Relaxed point defects in HfNb3C4 (Pm-3m)

Each is one defect in a periodic cell, named by the atoms that it adds and removes. Nearby atoms may have rearranged, and its site needn't be the most stable one. Unless it was free, the lattice is the bulk crystal's, which may come from another functional.

O in place of one C atom (C35Hf9Nb27O), relaxed in LDA:
72
Lattice="0 -4.4596 -8.9193 -8.9193 0 4.4596 -4.4596 8.9193 0" pbc="T T T"
Nb -4.481 -2.239 -6.677
C -2.229 -2.235 -6.69
C -4.46 0 -6.689
Nb -2.227 -0.013 -6.667
C -6.69 2.235 -6.689
Nb -4.438 2.239 -6.702
Nb -6.689 4.46 -6.689
C -4.45 4.458 -6.689
C -8.907 -2.233 -4.46
C -4.473 -2.229 -4.455
Nb -2.23 -2.219 -4.474
Nb -6.688 -2.088 -4.467
Hf -8.919 0 -4.46
C -6.687 0.001 -4.457
Hf -4.45 0.006 -4.459
C -2.229 -0.001 -4.455
Nb -11.15 2.088 -4.453
C -8.931 2.233 -4.459
Nb -6.691 2.202 -4.473
C -4.464 2.229 -4.453
Nb -2.23 2.205 -4.461
O -11.149 4.46 -4.46
Hf -8.916 4.46 -4.462
C -6.712 4.459 -4.458
Hf -4.486 4.459 -4.455
C -4.465 6.687 -4.457
Nb -8.896 -2.243 -2.24
C -6.689 -2.242 -2.246
Nb -4.478 -2.239 -2.241
C -8.917 0.002 -2.228
Nb -6.69 0.005 -2.185
C -4.453 0.006 -2.228
Nb -2.226 -0.008 -2.228
C -11.15 2.242 -2.241
Nb -8.936 2.241 -2.243
C -6.691 2.232 -2.23
Nb -4.46 2.23 -2.23
C -2.228 2.228 -2.23
C -8.932 4.457 -2.234
Nb -6.693 4.468 -2.232
C -4.466 4.453 -2.232
C -6.689 6.689 -2.23
Nb -4.441 6.699 -2.218
Nb -11.151 4.462 -2.093
Hf -8.93 -0.003 -0.007
C -6.685 0.004 0.002
Hf -4.433 0.001 -0.005
C -2.207 0.001 -0.002
C -8.919 2.23 0
C -4.455 2.231 -0.007
Nb -6.689 2.254 0.001
Nb -2.229 2.258 0.013
C -11.153 4.456 -0.002
Hf -8.908 4.463 0.007
C -6.69 4.461 -0.005
Hf -4.469 4.453 -0.001
C -2.232 4.459 -0.003
Nb -11.149 6.689 0
C -8.914 6.692 -0.003
Nb -6.69 6.678 0.015
C -4.446 6.689 -0.005
Hf -4.463 8.918 0.002
Nb -6.688 -0.002 2.093
C -8.906 0.003 2.234
C -4.469 0.002 2.229
Nb -8.902 2.218 2.243
C -6.688 2.218 2.241
Nb -11.149 4.455 2.185
C -8.922 4.458 2.228
Nb -6.692 4.472 2.207
C -11.15 6.701 2.246
Nb -8.942 6.703 2.24
